Relaxed point defects in Sr2FeMnO6 (R3m)

Each is one defect in a periodic cell, named by the atoms that it adds and removes. Nearby atoms may have rearranged, and its site needn't be the most stable one. Unless it was free, the lattice is the bulk crystal's, which may come from another functional.

One O vacancy (Fe8Mn8O47Sr16, net moment 34 μB), relaxed in r2SCAN+U:
79
Lattice="10.9459 0 0 -5.4729 9.4794 0 21.8918 -12.6392 9.1487" pbc="T T T"
Fe 8.797 4.401 0.434
Fe 6.125 -0.376 0.525
Fe 11.516 -0.337 0.478
Fe 3.314 4.414 0.478
O 4.48 -0.994 1.285
O 5.837 1.357 1.285
O 7.3 3.645 1.429
O 8.703 6.074 1.429
O 10.016 -1.083 1.5
O 11.417 1.336 1.479
O 1.815 3.664 1.479
O 3.209 6.087 1.5
O 12.743 -1.085 1.71
Sr 8.787 1.265 1.705
O 4.575 3.726 1.71
O 10.052 3.676 1.679
Sr 0.562 5.977 1.705
Sr 6.034 5.996 1.716
O 7.309 -1.06 1.811
Sr 3.253 1.282 1.775
Mn 14.229 -1.875 2.484
Mn 6.002 2.834 2.484
Mn 11.474 2.855 2.54
Mn 8.782 -1.91 2.606
O 15.571 -2.606 3.674
O 7.306 2.038 3.674
O 11.571 -5.224 3.797
O 16.989 -5.176 3.849
Sr 14.256 -5.071 3.823
O 10.11 -2.677 3.833
O 13.047 -2.669 3.797
O 14.284 -0.44 3.792
O 10.24 2.095 3.849
O 12.775 2.104 3.783
O 15.732 2.069 3.792
Sr 19.743 -5.093 3.884
O 18.546 -2.708 3.94
O 8.882 -0.488 3.94
Sr 11.545 -0.332 3.884
Sr 17.051 -0.365 4.039
Mn 17.002 -6.656 4.996
Mn 22.511 -6.725 4.951
Mn 14.342 -1.913 4.951
Mn 19.821 -1.964 5.081
Sr 19.797 -8.27 6.021
Sr 11.657 -3.57 5.955
O 22.531 -8.201 6.071
Sr 25.242 -8.238 6.06
O 23.787 -5.96 6.13
Sr 17.019 -3.522 6.06
O 14.318 -3.401 6.13
O 15.631 -1.193 6.071
O 17.007 -8.13 6.171
O 21.26 -5.991 6.187
O 18.281 -5.924 6.171
O 13.082 -1.197 6.187
O 18.493 -1.198 6.197
O 15.77 -5.945 6.263
O 19.869 -3.412 6.355
O 21.099 -1.282 6.355
Fe 17.054 -6.686 7.48
Fe 22.539 -6.681 7.454
Fe 14.319 -1.96 7.454
Fe 19.723 -1.908 7.522
Sr 22.484 -9.821 8.329
Sr 28.057 -9.773 8.295
O 18.483 -7.511 8.265
O 23.953 -7.475 8.318
Sr 19.756 -5.193 8.295
Sr 25.259 -5.104 8.325
O 15.714 -2.788 8.318
O 19.846 -9.922 8.487
O 21.252 -7.486 8.487
O 26.728 -7.478 8.506
O 17.103 -5.189 8.506
O 22.494 -4.997 8.454
O 23.784 -2.763 8.454
O 25.375 -9.961 8.594
O 18.577 -2.776 8.594
